Relaxed structures from a DFT study of Y on Hf's site near the interface of monoclinic HfO2(001) on amorphous SiO2

They can include metastable forms and reference structures, such as a clean host or a free molecule. Learned potentials proposed many of the starting structures, and made any amorphous part.

A periodic cell (Hf49O178Si39Y, charge +1), relaxed in r2SCAN:
267
Lattice="11.4649 0 0 0.1224 11.5557 0 0 0 26.6217" pbc="T T T"
O 10.549 1.814 0.047
O 0.562 4.095 0.036
O 5.809 4.013 0.051
O 2.927 8.73 0.107
O 1.222 6.735 0.209
O 7.94 8.845 0.169
O 3.555 11.348 0.172
O 2.823 2.294 0.524
O 0.592 9.285 0.482
O 9.529 5.265 0.604
O 7.327 0.185 0.73
O 6.145 6.307 0.783
Y 3.846 6.797 0.915
Hf 5.598 11.117 0.876
Hf 10.029 8.993 0.96
Hf 0.752 2.236 1.231
Hf 7.577 4.647 1.152
Hf 9.052 0.803 1.358
Hf 4.488 3.158 1.601
Hf 0.177 5.613 1.59
Hf 2.371 10.061 1.599
O 8.153 2.757 1.654
Hf 6.991 7.804 1.739
O 1.221 0.331 1.785
O 5.7 9.341 1.765
O 3.518 4.858 1.859
O 10.634 7.345 2.019
O 5.37 1.39 2.323
O 10.076 10.688 2.381
O 0.91 3.74 2.552
O 7.872 6.024 2.647
O 3.212 8.369 2.644
O 10.76 1.746 2.693
O 6.181 4.03 2.726
O 8.626 8.602 2.749
O 3.979 10.881 2.73
O 1.587 6.249 2.925
O 8.143 0.594 3.27
O 3.459 2.791 3.332
O 10.415 5.127 3.296
O 1.182 9.729 3.269
O 5.819 7.43 3.411
Hf 7.129 2.31 3.627
Hf 0.175 0.004 3.652
Hf 2.559 4.64 3.781
Hf 9.532 6.918 3.78
Hf 4.812 9.217 3.77
Hf 3.967 0.959 4.071
Hf 8.666 10.292 4.086
Hf 10.843 3.341 4.159
Hf 6.315 5.61 4.246
Hf 1.752 7.924 4.167
O 1.93 0.702 4.421
O 8.822 3.065 4.447
O 6.639 9.994 4.363
O 4.308 5.327 4.526
O 11.235 7.552 4.61
O 5.865 1.295 4.988
O 10.536 10.537 5.039
O 1.287 3.604 5.132
O 8.228 5.91 5.2
O 3.653 8.195 5.197
O 11.136 1.442 5.314
O 4.367 10.671 5.335
O 6.586 3.748 5.353
O 8.946 8.376 5.392
O 2.055 6.053 5.461
O 3.591 1.967 5.931
O 1.36 8.968 5.941
O 8.261 11.261 5.899
O 10.483 4.33 5.99
O 5.948 6.58 6.058
Hf 1.576 1.698 6.301
Hf 6.273 10.923 6.283
Hf 8.472 4.032 6.367
Hf 3.917 6.317 6.424
Hf 10.844 8.597 6.378
Hf 9.891 0.387 6.712
Hf 5.306 2.708 6.723
Hf 0.758 5.026 6.829
Hf 7.708 7.319 6.823
Hf 3.102 9.622 6.782
O 8.945 2.194 7.102
O 6.698 9.097 7.079
O 2.138 11.416 7.059
O 4.369 4.492 7.156
O 11.31 6.829 7.256
O 6.201 1.002 7.632
O 1.649 3.309 7.726
O 10.872 10.255 7.653
O 8.573 5.61 7.808
O 3.995 7.922 7.797
O 0.084 1.26 7.938
O 4.776 10.487 7.934
O 7.004 3.593 7.984
O 9.344 8.165 8.049
O 2.445 5.876 8.07
O 8.812 0.052 8.509
O 4.288 2.399 8.547
O 1.996 9.268 8.528
O 11.157 4.683 8.648
O 6.664 7.011 8.694
Hf 7.905 1.845 8.906
Hf 1.081 11.089 8.893
Hf 3.326 4.174 9.006
Hf 5.66 8.782 8.961
Hf 10.229 6.492 9.104
Hf 4.696 0.565 9.295
Hf 0.161 2.861 9.389
Hf 9.376 9.808 9.375
Hf 7.097 5.178 9.461
Hf 2.495 7.525 9.491
O 2.701 0.223 9.677
O 7.386 9.519 9.721
O 9.628 2.42 9.854
O 5.091 4.865 9.873
O 0.529 7.069 9.949
O 6.587 0.819 10.246
O 11.259 10.103 10.216
O 2.025 3.148 10.315
O 8.965 5.366 10.43
O 4.436 7.711 10.411
O 0.453 0.967 10.543
O 7.331 3.269 10.533
O 5.132 10.209 10.524
O 2.832 5.578 10.664
O 9.688 7.906 10.733
O 4.314 1.594 11.075
O 2.116 8.818 11.129
O 8.965 10.937 11.138
O 11.254 3.828 11.274
Hf 2.309 1.185 11.543
O 6.712 6.08 11.524
Hf 9.216 3.599 11.605
Hf 7.056 10.438 11.614
Hf 4.706 5.893 11.662
Hf 0.116 8.23 11.735
Hf 6.125 2.173 11.8
Hf 10.748 11.513 11.845
Hf 3.862 9.444 11.927
Hf 1.551 4.568 12.06
Hf 8.412 6.999 12.38
O 7.514 8.728 12.358
O 3.038 11.125 12.366
O 5.001 3.83 12.501
O 1.466 6.864 12.603
O 10.996 9.815 12.727
O 9.637 1.638 12.798
O 7.212 0.65 12.882
O 2.534 2.865 12.853
O 7.603 3.055 13.045
O 4.019 7.682 13.02
O 0.708 0.648 13.131
O 9.352 4.905 13.106
O 5.471 10.486 13.103
O 10.482 7.042 13.167
O 3.283 5.371 13.302
O 4.772 1.568 13.611
Si 3.99 3.071 13.557
Si 2.721 6.868 13.622
Si 8.248 1.693 13.654
O 0.472 4.757 13.676
Si 10.583 5.563 13.954
Si 5.045 0.027 14.262
O 1.615 9.826 14.27
O 8.082 6.915 14.354
Si 0.86 11.3 14.466
O 3.852 3.48 15.068
O 2.312 7.41 15.095
O 3.958 10.983 15.11
O 10.818 11.056 15.061
O 8.209 1.69 15.276
O 6.149 0.267 15.403
Si 1.608 8.805 15.548
O 8.973 9.145 15.47
O 10.399 5.393 15.553
O 1.567 0.443 15.688
Si 8.241 7.703 15.736
O 11.516 8.647 15.93
Si 10.351 9.791 15.98
Si 6.89 1.423 16.239
Si 2.915 11.131 16.32
O 5.997 2.78 16.412
O 6.779 7.944 16.355
Si 4.595 3.612 16.483
O 4.76 5.2 16.72
O 2.411 9.623 16.71
O 9.049 6.963 16.965
Si 10.26 5.898 17.081
O 3.541 3.019 17.544
O 10.199 10.311 17.486
O 3.421 0.359 17.572
O 0.18 6.589 17.56
O 4.584 7.773 17.591
O 7.201 0.853 17.719
Si 6.08 8.414 17.714
O 6.274 10.007 17.811
Si 4.235 6.209 17.881
O 2.664 6.048 18.13
O 10.007 4.745 18.236
Si 3.059 1.729 18.371
O 1.479 1.738 18.675
Si 7.012 11.138 18.706
Si 1.23 6.388 18.766
O 6.69 7.829 19.111
Si 10.041 10.596 19.054
O 5.076 5.743 19.184
O 10.725 0.39 19.415
O 8.443 10.71 19.358
O 1.322 7.728 19.646
O 3.93 1.76 19.714
Si 10.733 4.416 19.682
O 0.704 5.168 19.689
Si 0.36 1.491 19.827
O 10.731 9.403 19.917
O 5.935 11.429 19.88
O 10.989 2.857 19.982
Si 6.212 6.562 19.982
O 7.485 5.634 20.276
Si 0.71 8.934 20.498
O 1.804 10.143 20.458
Si 4.788 0.817 20.689
O 9.86 4.943 20.948
O 1.158 1.025 21.188
O 5.515 6.961 21.404
O 5.782 1.777 21.523
Si 8.372 5.108 21.514
O 3.655 0.023 21.578
Si 2.169 11.262 21.581
O 5.208 4.327 21.814
O 7.743 3.667 21.994
O 0.533 8.501 22.058
Si 6.229 3.138 22.23
Si 5.003 5.821 22.428
O 8.302 6.202 22.735
O 3.486 5.996 22.901
O 1.683 10.641 23.03
Si 0.751 9.334 23.424
O 6.071 2.759 23.814
O 5.93 5.87 23.767
Si 7.348 6.573 24.005
O 10.777 9.768 24.019
O 10.199 0.682 24.314
O 1.548 5.075 24.306
O 7.134 8.134 24.334
O 11.476 2.943 24.381
Si 3.112 5.417 24.377
O 8.269 10.42 24.536
O 3.83 3.956 24.578
O 1.386 8.408 24.594
O 3.859 1.398 24.805
Si 4.793 2.728 24.752
O 10.523 5.331 24.791
Si 9.811 10.768 24.812
Si 0.332 4.39 25.05
Si 11.202 1.581 25.165
O 8.031 5.897 25.338
Si 7.279 9.404 25.344
O 3.582 6.356 25.539
O 1.243 1.002 25.622
Si 9.579 6.123 25.814
O 5.917 10.144 25.767
Si 2.836 1.073 26.022
O 10.055 7.628 26.028
Si 1.472 8.205 26.193
O 5.48 2.599 26.31
O 9.94 10.79 26.44

A periodic cell (Hf49O178Si39Y, charge +1), relaxed in r2SCAN:
267
Lattice="11.4649 0 0 0.1224 11.5557 0 0 0 26.6217" pbc="T T T"
O 0.551 4.074 0.019
O 10.521 1.8 0.058
O 5.867 3.99 0.076
O 3.067 8.619 0.122
O 7.895 8.845 0.127
O 3.534 11.339 0.121
O 1.14 6.734 0.152
O 2.841 2.303 0.545
O 9.528 5.282 0.576
O 0.654 9.414 0.616
O 6.228 6.302 0.731
O 7.306 0.171 0.764
Hf 10.258 9.004 0.939
Hf 5.58 11.097 0.873
Hf 0.744 2.222 1.236
Hf 7.617 4.634 1.183
Y 4.076 6.858 1.201
Hf 9.048 0.766 1.372
Hf 2.302 10.012 1.521
Hf 4.505 3.154 1.617
Hf 0.199 5.62 1.581
O 8.17 2.743 1.676
Hf 7.093 7.831 1.695
O 5.707 9.294 1.726
O 1.259 0.355 1.81
O 3.563 4.888 1.851
O 10.655 7.326 2.048
O 5.381 1.404 2.332
O 10.092 10.687 2.41
O 0.932 3.742 2.542
O 3.202 8.371 2.641
O 10.765 1.748 2.7
O 6.196 4.033 2.738
O 7.883 6.029 2.665
O 4.038 10.875 2.712
O 8.638 8.585 2.801
O 1.613 6.252 2.916
O 5.687 7.339 3.236
O 8.141 0.578 3.288
O 3.47 2.8 3.334
O 10.419 5.11 3.283
O 1.232 9.749 3.318
Hf 7.139 2.301 3.634
Hf 0.198 0.003 3.66
Hf 4.821 9.222 3.746
Hf 2.555 4.635 3.789
Hf 9.547 6.908 3.795
Hf 3.977 0.948 4.06
Hf 8.688 10.277 4.093
Hf 10.848 3.337 4.157
Hf 6.317 5.616 4.237
Hf 1.753 7.934 4.177
O 1.948 0.714 4.432
O 6.65 9.937 4.368
O 8.83 3.059 4.458
O 4.309 5.308 4.536
O 11.248 7.543 4.628
O 5.874 1.285 4.99
O 1.29 3.605 5.133
O 10.551 10.531 5.055
O 8.225 5.907 5.206
O 3.659 8.2 5.184
O 11.148 1.438 5.32
O 4.377 10.672 5.329
O 6.589 3.753 5.355
O 8.964 8.367 5.417
O 2.063 6.049 5.464
O 3.603 1.975 5.932
O 8.267 11.254 5.904
O 10.487 4.337 5.988
O 5.947 6.642 6.005
O 1.371 8.954 5.963
Hf 1.589 1.698 6.303
Hf 6.28 10.92 6.281
Hf 8.478 4.031 6.368
Hf 3.924 6.321 6.417
Hf 10.852 8.596 6.394
Hf 9.898 0.384 6.715
Hf 5.313 2.71 6.722
Hf 0.762 5.027 6.832
Hf 7.715 7.323 6.826
Hf 3.113 9.624 6.778
O 8.954 2.193 7.105
O 6.716 9.106 7.096
O 2.147 11.416 7.062
O 4.397 4.509 7.166
O 11.317 6.827 7.269
O 6.207 1.002 7.632
O 1.659 3.314 7.727
O 10.879 10.255 7.664
O 8.577 5.613 7.81
O 4.003 7.926 7.792
O 0.093 1.261 7.943
O 4.784 10.489 7.934
O 7.015 3.593 7.987
O 2.452 5.88 8.071
O 9.351 8.164 8.062
O 8.817 0.051 8.513
O 4.293 2.404 8.547
O 2.01 9.273 8.534
O 11.16 4.68 8.65
O 6.653 7.003 8.681
Hf 7.913 1.845 8.908
Hf 1.089 11.089 8.897
Hf 3.334 4.18 9.006
Hf 5.666 8.786 8.961
Hf 10.235 6.491 9.11
Hf 4.704 0.569 9.294
Hf 0.168 2.861 9.39
Hf 9.381 9.81 9.382
Hf 7.102 5.178 9.461
Hf 2.501 7.529 9.49
O 2.709 0.228 9.679
O 7.392 9.511 9.733
O 9.635 2.42 9.86
O 5.097 4.863 9.881
O 0.536 7.071 9.954
O 6.593 0.821 10.247
O 11.265 10.105 10.222
O 2.031 3.152 10.316
O 8.969 5.368 10.433
O 4.439 7.715 10.41
O 0.46 0.969 10.547
O 7.338 3.271 10.535
O 5.138 10.214 10.525
O 2.838 5.582 10.665
O 9.694 7.908 10.74
O 4.321 1.599 11.075
O 2.12 8.823 11.131
O 8.969 10.942 11.142
O 11.259 3.832 11.276
Hf 2.316 1.19 11.543
O 6.717 6.09 11.522
Hf 9.222 3.603 11.608
Hf 7.061 10.441 11.619
Hf 4.711 5.898 11.662
Hf 0.121 8.237 11.737
Hf 6.131 2.178 11.8
Hf 10.753 11.517 11.848
Hf 3.865 9.45 11.926
Hf 1.556 4.573 12.059
Hf 8.416 7.005 12.38
O 7.525 8.736 12.37
O 3.043 11.131 12.37
O 5.007 3.835 12.503
O 1.469 6.87 12.605
O 11.002 9.822 12.732
O 9.642 1.643 12.803
O 7.215 0.656 12.885
O 2.539 2.87 12.854
O 7.607 3.061 13.047
O 4.023 7.691 13.022
O 0.712 0.656 13.134
O 9.359 4.911 13.109
O 5.473 10.49 13.108
O 10.485 7.051 13.172
O 3.289 5.378 13.301
O 4.775 1.573 13.615
Si 3.994 3.075 13.557
Si 2.726 6.875 13.621
Si 8.251 1.698 13.656
O 0.478 4.763 13.679
Si 10.589 5.571 13.954
Si 5.046 0.032 14.264
O 1.621 9.834 14.272
O 8.076 6.916 14.354
Si 0.862 11.306 14.467
O 3.857 3.493 15.065
O 2.316 7.416 15.096
O 3.961 10.993 15.12
O 10.818 11.061 15.06
O 8.209 1.699 15.279
O 6.152 0.272 15.404
Si 1.61 8.811 15.547
O 8.973 9.145 15.474
O 10.409 5.41 15.555
O 1.566 0.449 15.693
Si 8.229 7.708 15.733
O 11.518 8.651 15.926
Si 10.353 9.795 15.976
Si 6.89 1.431 16.239
O 6.766 7.964 16.344
Si 2.913 11.136 16.325
O 5.994 2.786 16.418
Si 4.592 3.617 16.483
O 4.753 5.205 16.727
O 2.409 9.627 16.714
O 9.018 6.955 16.967
Si 10.242 5.906 17.081
O 3.531 3.02 17.536
O 10.204 10.32 17.482
O 3.414 0.359 17.584
O 0.14 6.623 17.586
O 4.567 7.782 17.577
O 7.201 0.859 17.719
Si 6.064 8.424 17.704
O 6.259 10.015 17.818
Si 4.206 6.222 17.87
O 2.631 6.065 18.1
O 10.001 4.737 18.224
Si 3.057 1.736 18.374
O 1.478 1.748 18.688
Si 7.01 11.144 18.705
Si 1.21 6.403 18.768
Si 10.04 10.602 19.049
O 6.668 7.826 19.1
O 5.016 5.763 19.194
O 10.722 0.394 19.42
O 8.441 10.71 19.351
O 3.938 1.777 19.713
Si 10.722 4.418 19.672
O 0.692 5.174 19.686
O 1.325 7.73 19.666
Si 0.355 1.497 19.834
O 10.728 9.405 19.909
O 5.944 11.446 19.886
O 10.982 2.862 19.988
Si 6.179 6.563 19.968
O 7.439 5.61 20.243
Si 0.702 8.945 20.501
O 1.798 10.153 20.459
Si 4.789 0.828 20.689
O 9.833 4.953 20.925
O 1.154 1.032 21.196
O 5.5 6.969 21.401
O 5.77 1.785 21.543
Si 8.343 5.117 21.484
O 3.655 0.03 21.569
Si 2.17 11.271 21.581
O 5.185 4.336 21.827
O 7.724 3.681 21.993
O 0.515 8.527 22.063
Si 6.215 3.15 22.237
Si 5.003 5.834 22.431
O 8.255 6.235 22.676
O 3.477 5.988 22.913
O 1.708 10.646 23.035
Si 0.81 9.322 23.439
O 6.043 2.807 23.826
O 5.905 5.91 23.78
Si 7.342 6.613 23.975
O 10.88 9.717 24.143
O 10.224 0.633 24.304
O 1.549 4.933 24.252
O 7.092 8.167 24.289
O 11.358 2.94 24.375
Si 3.064 5.399 24.356
O 1.571 8.346 24.487
O 8.312 10.386 24.502
O 3.805 1.51 24.793
Si 4.806 2.785 24.811
O 3.94 4.116 24.796
O 10.561 5.396 24.779
Si 9.841 10.73 24.835
Si 0.287 4.362 25.046
Si 11.165 1.575 25.177
O 8.058 5.929 25.271
Si 7.271 9.423 25.32
O 3.267 6.541 25.492
O 1.228 1.065 25.641
O 5.919 10.201 25.723
Si 9.584 6.164 25.797
Si 2.064 7.695 25.866
Si 2.826 1.101 26.029
O 10.031 7.666 26.033
O 5.521 2.578 26.336
O 9.912 10.803 26.459

A periodic cell (Hf49O178Si39Y, charge -1), relaxed in r2SCAN:
267
Lattice="11.4649 0 0 0.1224 11.5557 0 0 0 26.6217" pbc="T T T"
O 10.441 1.857 0.086
O 0.501 4.079 0.051
O 1.116 6.712 0.15
O 2.914 8.668 0.105
O 3.387 11.296 0.06
O 6.009 3.967 0.225
O 7.94 8.921 0.154
O 2.726 2.276 0.482
O 0.603 9.288 0.48
O 9.584 5.329 0.599
O 7.391 0.227 0.671
O 6.111 6.564 0.747
Hf 5.61 11.359 0.666
Y 3.889 6.784 0.926
Hf 10.032 9.05 0.96
Hf 0.731 2.248 1.211
Hf 7.513 4.68 1.154
Hf 9.041 0.888 1.406
Hf 4.612 3.117 1.368
Hf 2.375 10.087 1.549
Hf 0.151 5.621 1.581
Hf 6.947 7.982 1.745
O 1.166 0.332 1.777
O 8.206 2.804 1.764
O 3.559 4.811 1.776
O 5.708 9.567 1.766
O 10.643 7.388 2.019
O 5.456 1.453 2.366
O 10.084 10.756 2.384
O 0.902 3.768 2.539
O 3.23 8.428 2.63
O 10.773 1.782 2.733
O 7.832 6.168 2.652
O 8.653 8.695 2.745
O 3.882 10.993 2.734
O 6.214 4.114 2.786
O 1.635 6.276 2.876
O 8.129 0.638 3.303
O 3.492 2.811 3.258
O 10.4 5.166 3.303
O 1.18 9.749 3.263
O 5.788 7.539 3.424
Hf 0.197 0.025 3.635
Hf 7.126 2.387 3.629
Hf 2.628 4.625 3.67
Hf 9.521 6.971 3.741
Hf 4.8 9.34 3.715
Hf 3.982 1.044 4.031
Hf 10.861 3.381 4.149
Hf 1.769 7.946 4.131
Hf 8.672 10.355 4.076
Hf 6.332 5.703 4.204
O 1.931 0.768 4.423
O 6.65 10.047 4.39
O 8.844 3.097 4.494
O 4.316 5.397 4.497
O 11.241 7.586 4.601
O 5.871 1.345 5.026
O 10.539 10.573 5.045
O 1.308 3.647 5.111
O 8.239 5.949 5.205
O 3.654 8.255 5.179
O 11.141 1.483 5.335
O 4.37 10.727 5.335
O 6.591 3.81 5.372
O 2.06 6.103 5.449
O 8.948 8.412 5.392
O 3.596 2.042 5.923
O 1.367 9.01 5.93
O 8.274 11.309 5.922
O 10.503 4.375 5.999
O 5.957 6.639 6.058
Hf 1.589 1.748 6.272
Hf 8.486 4.074 6.347
Hf 10.856 8.635 6.346
Hf 6.28 10.975 6.263
Hf 3.925 6.367 6.377
Hf 9.905 0.429 6.699
Hf 5.32 2.754 6.701
Hf 3.111 9.664 6.743
Hf 0.783 5.072 6.785
Hf 7.717 7.36 6.804
O 8.963 2.238 7.124
O 4.375 4.542 7.147
O 6.716 9.144 7.093
O 2.146 11.46 7.055
O 11.317 6.868 7.251
O 6.215 1.052 7.648
O 1.661 3.362 7.721
O 10.883 10.296 7.651
O 8.586 5.658 7.816
O 4.005 7.97 7.783
O 0.099 1.305 7.949
O 4.785 10.535 7.928
O 7.019 3.639 7.993
O 2.454 5.927 8.061
O 9.357 8.206 8.051
O 8.827 0.091 8.522
O 4.293 2.439 8.547
O 2.007 9.307 8.519
O 11.169 4.721 8.649
O 6.667 7.045 8.699
Hf 7.915 1.883 8.893
Hf 5.671 8.821 8.933
Hf 1.093 11.125 8.872
Hf 3.331 4.215 8.975
Hf 10.242 6.523 9.078
Hf 4.714 0.604 9.275
Hf 0.173 2.902 9.369
Hf 7.112 5.214 9.44
Hf 9.389 9.848 9.353
Hf 2.504 7.564 9.454
O 2.716 0.254 9.675
O 7.402 9.54 9.728
O 9.642 2.453 9.867
O 5.103 4.9 9.869
O 0.541 7.113 9.935
O 6.599 0.842 10.248
O 11.267 10.131 10.21
O 2.034 3.175 10.311
O 8.97 5.397 10.441
O 4.436 7.739 10.404
O 0.467 0.996 10.547
O 7.339 3.299 10.537
O 5.144 10.235 10.513
O 2.836 5.602 10.65
O 9.7 7.922 10.745
O 4.328 1.619 11.077
O 2.118 8.853 11.121
O 8.976 10.961 11.143
O 11.264 3.866 11.275
Hf 2.325 1.207 11.525
O 6.72 6.12 11.537
Hf 9.226 3.63 11.594
Hf 4.716 5.926 11.634
Hf 7.07 10.453 11.6
Hf 0.127 8.256 11.717
Hf 6.141 2.194 11.788
Hf 10.762 11.534 11.831
Hf 3.863 9.468 11.902
Hf 1.567 4.588 12.036
Hf 8.433 7.023 12.367
O 7.545 8.755 12.376
O 3.045 11.151 12.37
O 5.016 3.847 12.498
O 1.476 6.887 12.583
O 11.012 9.84 12.724
O 9.649 1.651 12.803
O 2.545 2.884 12.85
O 7.216 0.665 12.88
O 4.017 7.727 13.022
O 0.706 0.661 13.148
O 7.615 3.071 13.051
O 9.374 4.919 13.116
O 5.475 10.492 13.091
O 10.502 7.063 13.18
O 3.303 5.399 13.285
Si 4.004 3.084 13.543
O 4.784 1.58 13.615
Si 8.257 1.702 13.645
Si 2.728 6.89 13.602
O 0.504 4.784 13.676
Si 10.609 5.579 13.951
Si 5.041 0.031 14.242
O 1.608 9.824 14.273
O 8.106 6.926 14.361
Si 0.846 11.295 14.465
O 3.876 3.493 15.058
O 2.304 7.403 15.085
O 3.946 11.001 15.092
O 10.805 11.044 15.068
O 8.21 1.672 15.272
O 6.146 0.236 15.394
Si 1.605 8.796 15.542
O 8.952 9.144 15.54
O 10.428 5.386 15.557
O 1.548 0.421 15.709
Si 8.25 7.676 15.759
O 11.514 8.642 15.94
Si 10.35 9.789 15.999
Si 6.897 1.382 16.231
Si 2.914 11.117 16.312
O 6.006 2.739 16.423
O 6.785 7.834 16.409
Si 4.61 3.583 16.478
O 4.776 5.166 16.741
O 2.428 9.602 16.701
O 9.078 6.944 16.982
Si 10.287 5.879 17.087
O 3.549 2.979 17.526
O 10.238 10.328 17.503
O 3.44 0.323 17.57
O 0.202 6.577 17.572
O 7.215 0.784 17.701
O 4.598 7.709 17.666
Si 6.116 8.305 17.784
Si 4.234 6.142 17.922
O 6.362 9.891 17.858
O 10.03 4.731 18.25
O 2.659 5.984 18.151
Si 3.104 1.694 18.38
O 1.528 1.71 18.7
Si 7.051 11.08 18.712
Si 1.24 6.384 18.789
Si 10.085 10.595 19.075
O 5.045 5.628 19.22
O 6.696 7.68 19.179
O 10.763 0.387 19.446
O 8.487 10.702 19.382
O 1.379 7.747 19.626
O 4.008 1.737 19.7
Si 10.73 4.407 19.713
O 0.674 5.212 19.748
Si 0.407 1.483 19.855
O 10.777 9.392 19.916
O 5.949 11.364 19.857
O 11.042 2.853 19.978
Si 6.185 6.413 20.048
O 7.428 5.443 20.34
Si 0.762 8.94 20.5
O 1.84 10.161 20.453
Si 4.849 0.785 20.69
O 9.823 4.862 20.976
O 1.205 1.029 21.212
O 5.898 1.695 21.499
O 5.473 6.807 21.457
O 3.703 0.007 21.566
Si 8.349 5.005 21.598
Si 2.218 11.262 21.602
O 5.258 4.175 21.934
O 0.589 8.494 22.048
O 7.772 3.581 22.185
Si 6.263 2.986 22.381
Si 5.023 5.67 22.528
O 8.288 6.181 22.732
O 3.512 5.758 23.008
O 1.737 10.623 23.029
Si 0.774 9.337 23.422
O 5.969 5.808 23.835
O 6.013 2.456 23.897
O 10.795 9.822 23.937
Si 7.366 6.559 24.037
O 10.089 0.709 24.301
O 1.658 4.739 24.349
O 7.116 8.12 24.328
O 11.229 2.99 24.404
O 3.446 1.416 24.536
Si 3.191 5.194 24.515
O 8.283 10.379 24.477
O 1.371 8.408 24.592
O 10.649 5.488 24.786
Si 9.807 10.762 24.787
Si 4.738 2.402 24.878
O 4.063 3.859 24.877
Si 0.303 4.372 25.07
Si 11.048 1.617 25.192
O 8.1 5.914 25.337
Si 7.28 9.411 25.319
O 3.501 6.296 25.578
O 1.068 1.042 25.655
O 5.929 10.197 25.681
Si 9.637 6.192 25.827
Si 2.706 1.066 25.945
O 10.035 7.724 26.008
Si 1.454 8.181 26.193
O 5.11 1.712 26.322
O 9.982 10.78 26.397
